Relaxed structures: P42/nmc HfO2(100) on Ia-3 Sc2O3(110)

4 cells of HfO2(100) on 1 of Sc2O3(110), with [021] along [1-1-1]; the film is strained by −2.4% and −4.5% in the plane and +2.5% along its normal. The learned potential PET-MAD placed the film on the substrate, for up to three pairs of terminations. DFT then relaxed up to 6 Å on each side of the interface, with the rest of the substrate held and the rest of the film rigid, and the same atoms of each slab alone.

The strained slab of P42/nmc HfO2(100) alone (44 Hf and 88 O atoms), relaxed in r2SCAN+rVV10:
132
Lattice="8.5228 0 0 -2.8409 8.0354 0 0 0 32" pbc="T T F"
O 0.914 1.282 6.74
O 6.596 3.291 6.74
O 3.755 5.299 6.74
O 0.914 7.308 6.74
O 5.207 1.326 6.804
O 2.366 3.334 6.804
O -0.475 5.344 6.804
O 5.207 7.352 6.804
Hf 7.354 1.35 7.053
Hf 4.514 3.359 7.053
Hf 1.673 5.368 7.053
Hf -1.168 7.377 7.053
Hf 4.493 0.316 8.437
Hf 1.652 2.325 8.437
Hf -1.189 4.334 8.437
Hf 4.493 6.343 8.437
O 2.397 0.366 8.653
O 6.665 0.374 8.669
O -0.443 2.376 8.653
O 3.824 2.383 8.669
O 0.983 4.392 8.669
O 5.239 4.384 8.653
O -1.858 6.401 8.669
O 2.397 6.393 8.653
O 4.904 0.897 10.478
O 2.063 2.906 10.478
O -0.778 4.915 10.478
O 4.904 6.924 10.478
O 0.66 0.924 10.581
Hf 7.17 1.091 10.603
O 6.342 2.933 10.581
Hf 4.33 3.1 10.603
O 3.501 4.941 10.581
Hf 1.489 5.109 10.603
O 0.66 6.95 10.581
Hf -1.352 7.117 10.603
Hf 4.322 0.077 12.348
O 2.269 0.187 12.348
O 6.551 0.214 12.348
Hf 1.481 2.086 12.348
O -0.572 2.196 12.348
O 3.71 2.223 12.348
Hf -1.36 4.095 12.348
O 0.869 4.231 12.348
O 5.11 4.204 12.348
Hf 4.322 6.103 12.348
O -1.972 6.24 12.348
O 2.269 6.213 12.348
O 4.93 0.925 14.174
O 0.685 0.954 14.174
Hf 7.154 1.064 14.175
O 2.089 2.933 14.174
O 6.367 2.963 14.174
Hf 4.313 3.073 14.175
O -0.752 4.942 14.174
O 3.526 4.972 14.174
Hf 1.472 5.082 14.175
O 0.685 6.981 14.174
O 4.93 6.951 14.174
Hf -1.369 7.091 14.175
Hf 4.322 0.077 16
O 2.269 0.187 16
O 6.551 0.214 16
Hf 1.481 2.086 16
O -0.572 2.196 16
O 3.71 2.223 16
Hf -1.36 4.095 16
O 0.869 4.231 16
O 5.11 4.204 16
Hf 4.322 6.103 16
O -1.972 6.24 16
O 2.269 6.213 16
O 4.93 0.925 17.826
O 0.685 0.954 17.826
Hf 7.154 1.064 17.827
O 2.089 2.933 17.826
O 6.367 2.963 17.826
Hf 4.313 3.073 17.827
O -0.752 4.942 17.826
O 3.526 4.972 17.826
Hf 1.472 5.082 17.827
O 0.685 6.981 17.826
O 4.93 6.951 17.826
Hf -1.369 7.091 17.827
Hf 4.322 0.077 19.652
O 2.269 0.187 19.652
O 6.551 0.214 19.652
Hf 1.481 2.086 19.652
O -0.572 2.196 19.652
O 3.71 2.223 19.652
Hf -1.36 4.095 19.652
O 0.869 4.231 19.652
O 5.11 4.204 19.652
Hf 4.322 6.103 19.652
O -1.972 6.24 19.652
O 2.269 6.213 19.652
O 0.659 0.924 21.414
Hf 7.17 1.093 21.387
O 6.341 2.933 21.414
Hf 4.329 3.101 21.387
O 3.5 4.942 21.414
Hf 1.488 5.11 21.387
O 0.659 6.951 21.414
Hf -1.353 7.119 21.387
O 4.905 0.898 21.524
O 2.064 2.907 21.524
O -0.777 4.916 21.524
O 4.905 6.925 21.524
O 6.668 0.378 23.327
O 3.827 2.387 23.327
O 0.986 4.396 23.327
O -1.855 6.405 23.327
O 2.402 0.371 23.354
O -0.439 2.38 23.354
O 5.242 4.389 23.354
O 2.402 6.398 23.354
Hf 4.496 0.32 23.566
Hf 1.655 2.329 23.566
Hf -1.186 4.338 23.566
Hf 4.496 6.346 23.566
Hf 7.355 1.351 24.948
Hf 4.514 3.36 24.948
Hf 1.673 5.369 24.948
Hf -1.168 7.378 24.948
O 5.208 1.327 25.197
O 2.368 3.336 25.197
O -0.473 5.345 25.197
O 5.208 7.354 25.197
O 0.915 1.28 25.275
O 6.597 3.289 25.275
O 3.756 5.298 25.275
O 0.915 7.306 25.275

The interface (44 Hf, 160 O and 48 Sc atoms), relaxed in r2SCAN+rVV10:
252
Lattice="8.5228 0 0 -2.8409 8.0354 0 0 0 53.76" pbc="T T F"
O 5.066 3.939 7.072
O 7.678 1.97 7.153
O 3.161 1.71 7.305
Sc 1.154 2.233 7.326
O 2.603 6.439 7.287
Sc 7.046 3.997 7.495
Sc 1.405 8.003 7.508
O 0.702 4.106 7.634
Sc 4.493 5.791 7.66
O -1.932 6.009 7.655
Sc 4.391 2.844 8.665
O 0.416 7.025 8.9
O 5.226 0.878 8.958
O 0.933 1.186 8.981
Sc 1.641 5.304 8.975
Sc 7.297 1.265 9.058
O 3.645 4.728 9.204
O 4.749 7.262 9.218
O 6.461 3.25 9.262
Sc -1.66 7.117 9.308
O 3.503 2.229 10.539
O 0.826 4.019 10.465
Sc 4.036 0.143 10.601
O 6.346 5.679 10.748
Sc 1.421 2.01 10.839
Sc 4.25 6.023 10.823
O 2.167 6.352 10.863
O 7.85 1.783 11.064
Sc -1.213 3.865 11.062
O -0.802 8.019 11.134
Sc 1.623 4.879 12.286
O 4.864 0.724 12.376
O 3.78 4.787 12.444
O 4.864 7.308 12.37
Sc 4.059 2.727 12.534
Sc -1.623 6.744 12.534
O 6.095 3.15 12.624
O 1.902 2.818 12.692
O -0.413 5.013 12.698
Sc 6.9 1.148 12.782
O 1.902 5.987 14.025
Sc 4.059 6.17 14.025
O -0.671 7.935 13.952
O -0.413 2.155 14.2
Sc 4.261 0 14.274
Sc -1.421 4.018 14.274
O 6.095 5.88 14.347
Sc 1.623 1.865 14.522
O 3.78 2.048 14.522
O 6.353 0.101 14.596
O 6.095 3.023 15.85
Sc -1.218 6.888 15.765
O -0.413 4.885 15.923
O 3.78 5.217 15.855
Sc 7.305 1.291 16.013
Sc 1.623 5.309 16.013
O 1.902 3.248 16.103
O 0.818 0.727 16.177
O 0.818 7.311 16.172
Sc 4.059 3.157 16.262
O 3.659 8.032 17.431
Sc 6.9 4.161 17.505
O -2.17 6.255 17.505
O 3.512 1.679 17.679
Sc 1.421 2.009 17.753
O -0.671 2.338 17.827
Sc 4.261 6.027 17.753
O 2.17 5.798 18.002
Sc 1.623 7.892 18.002
O 4.864 4.021 18.075
Sc 7.305 0.861 19.244
O 2.023 3.291 19.329
O -0.818 4.742 19.334
O 0.939 0.77 19.403
Sc 4.059 2.727 19.493
Sc -1.623 6.744 19.493
O 0.413 7.168 19.583
O 5.269 0.995 19.657
Sc 1.218 5.165 19.741
O 4.743 6.836 19.651
O 5.01 3.917 20.91
O 7.584 1.969 20.984
Sc 1.218 2.152 20.984
Sc 4.261 0 21.233
Sc -1.421 4.018 21.233
O 2.428 6.173 21.159
O 3.254 1.862 21.306
Sc 4.464 5.883 21.481
O -1.902 6.066 21.481
O 0.671 4.119 21.555
Sc 4.471 2.865 22.711
O 0.943 1.173 22.769
O 0.414 7.045 22.809
O 5.271 0.86 22.879
Sc 7.305 1.267 22.941
Sc 1.624 5.318 22.992
O 6.501 3.283 23.105
O 3.654 4.74 23.136
O 4.729 7.255 23.061
Sc -1.63 7.165 23.203
O 0.822 4.026 24.407
Sc 4.063 0.134 24.465
O 3.558 2.243 24.452
Sc 1.45 2.026 24.626
O 6.336 5.718 24.611
Sc 4.222 6.006 24.72
O 2.152 6.363 24.796
O 7.881 1.723 24.9
Sc -1.21 3.881 24.889
O 2.038 0.029 25.003
O 4.799 0.723 26.368
Sc 4.102 2.784 26.436
O 6.17 3.105 26.421
Sc 1.56 4.833 26.355
O 3.718 4.793 26.364
Sc -1.597 6.817 26.402
O 4.854 7.196 26.364
O 1.899 2.72 26.497
O -0.519 5.046 26.541
Sc 6.872 1.067 26.584
O 2.064 6.202 27.828
O 2.162 0.066 27.939
O -0.573 2.022 28.019
Hf -1.41 4.009 28.205
Hf 4.182 5.992 28.156
O -2.157 6.113 28.231
Hf 4.242 0.033 28.345
O 3.632 2.103 28.324
O 6.384 0.077 28.422
Hf 1.479 2.044 28.411
O 0.827 4.052 28.433
O 5.066 4.135 28.517
O 0.639 0.889 30.041
O 3.328 5.016 29.967
O 0.617 6.917 29.991
Hf 7.091 0.924 30.139
O 6.423 2.822 30.083
Hf 4.29 3.049 30.091
O -0.894 4.906 30.11
O 4.894 6.843 30.13
Hf -1.509 6.939 30.052
O 4.811 0.91 30.175
O 2.12 2.843 30.22
Hf 1.331 4.985 30.151
O 5.015 4.129 31.844
O 2.187 0.073 31.907
O 6.473 0.111 31.944
Hf 7.089 3.989 31.93
O 0.754 4.139 31.939
Hf 4.234 6.035 31.932
Hf 4.23 0.014 31.966
Hf 1.436 1.973 31.981
O -0.623 2.08 31.989
O 3.652 2.125 32.02
O -2.046 6.149 31.96
O 2.168 6.126 31.968
O 4.843 0.83 33.785
O 0.601 0.858 33.785
Hf 7.07 0.968 33.785
O 2.002 2.838 33.785
O 6.282 2.866 33.785
Hf 4.229 2.976 33.785
O -0.839 4.847 33.785
O 3.442 4.875 33.785
Hf 1.389 4.985 33.785
O 0.6 6.884 33.785
O 4.843 6.856 33.785
Hf -1.452 6.994 33.785
O 2.19 0.086 35.611
O 6.474 0.112 35.611
Hf 1.401 1.986 35.612
O -0.651 2.095 35.611
O 3.633 2.121 35.611
Hf 7.083 3.995 35.612
O 0.792 4.13 35.611
O 5.031 4.104 35.611
Hf 4.242 6.004 35.612
O -2.049 6.138 35.611
O 2.19 6.113 35.611
Hf 1.402 8.013 35.612
O 4.843 0.83 37.437
O 0.601 0.858 37.437
Hf 7.07 0.968 37.437
O 2.002 2.838 37.437
O 6.282 2.866 37.437
Hf 4.229 2.976 37.437
O -0.839 4.847 37.437
O 3.442 4.875 37.437
Hf 1.389 4.985 37.437
O 0.6 6.884 37.437
O 4.843 6.856 37.437
Hf -1.452 6.994 37.437
O 2.19 0.086 39.263
O 6.474 0.112 39.264
Hf 1.401 1.986 39.264
O -0.651 2.095 39.263
O 3.633 2.121 39.264
Hf 7.083 3.995 39.264
O 0.792 4.13 39.264
O 5.031 4.104 39.263
Hf 4.242 6.004 39.264
O -2.049 6.138 39.264
O 2.19 6.113 39.263
Hf 1.402 8.013 39.264
O 4.843 0.83 41.089
O 0.601 0.858 41.089
Hf 7.07 0.968 41.09
O 2.002 2.838 41.089
O 6.282 2.866 41.089
Hf 4.229 2.976 41.09
O -0.839 4.847 41.089
O 3.442 4.875 41.089
Hf 1.389 4.985 41.09
O 0.6 6.884 41.089
O 4.843 6.856 41.089
Hf -1.452 6.994 41.09
Hf 1.38 1.962 42.825
Hf 7.062 3.971 42.825
Hf 4.221 5.98 42.825
Hf 1.38 7.989 42.825
O 2.209 0.121 42.851
O -0.632 2.13 42.851
O 5.05 4.139 42.851
O 2.209 6.148 42.851
O 6.49 0.144 42.961
O 3.649 2.153 42.961
O 0.808 4.162 42.961
O -2.033 6.171 42.961
O 0.47 0.671 44.791
O 4.727 0.665 44.764
O 1.886 2.674 44.764
O 6.152 2.68 44.791
O -0.955 4.682 44.764
O 3.311 4.689 44.791
O 0.47 6.698 44.791
O 4.727 6.691 44.764
Hf 6.899 0.723 45.003
Hf 4.058 2.732 45.003
Hf 1.217 4.741 45.003
Hf -1.624 6.75 45.003
Hf 1.198 1.701 46.385
Hf 6.88 3.71 46.385
Hf 4.039 5.719 46.385
Hf 1.198 7.728 46.385
O 3.346 1.724 46.634
O 0.505 3.733 46.634
O 6.187 5.742 46.634
O 3.346 7.751 46.634
O 7.641 1.77 46.712
O 4.8 3.779 46.712
O 1.959 5.788 46.712
O -0.882 7.797 46.712
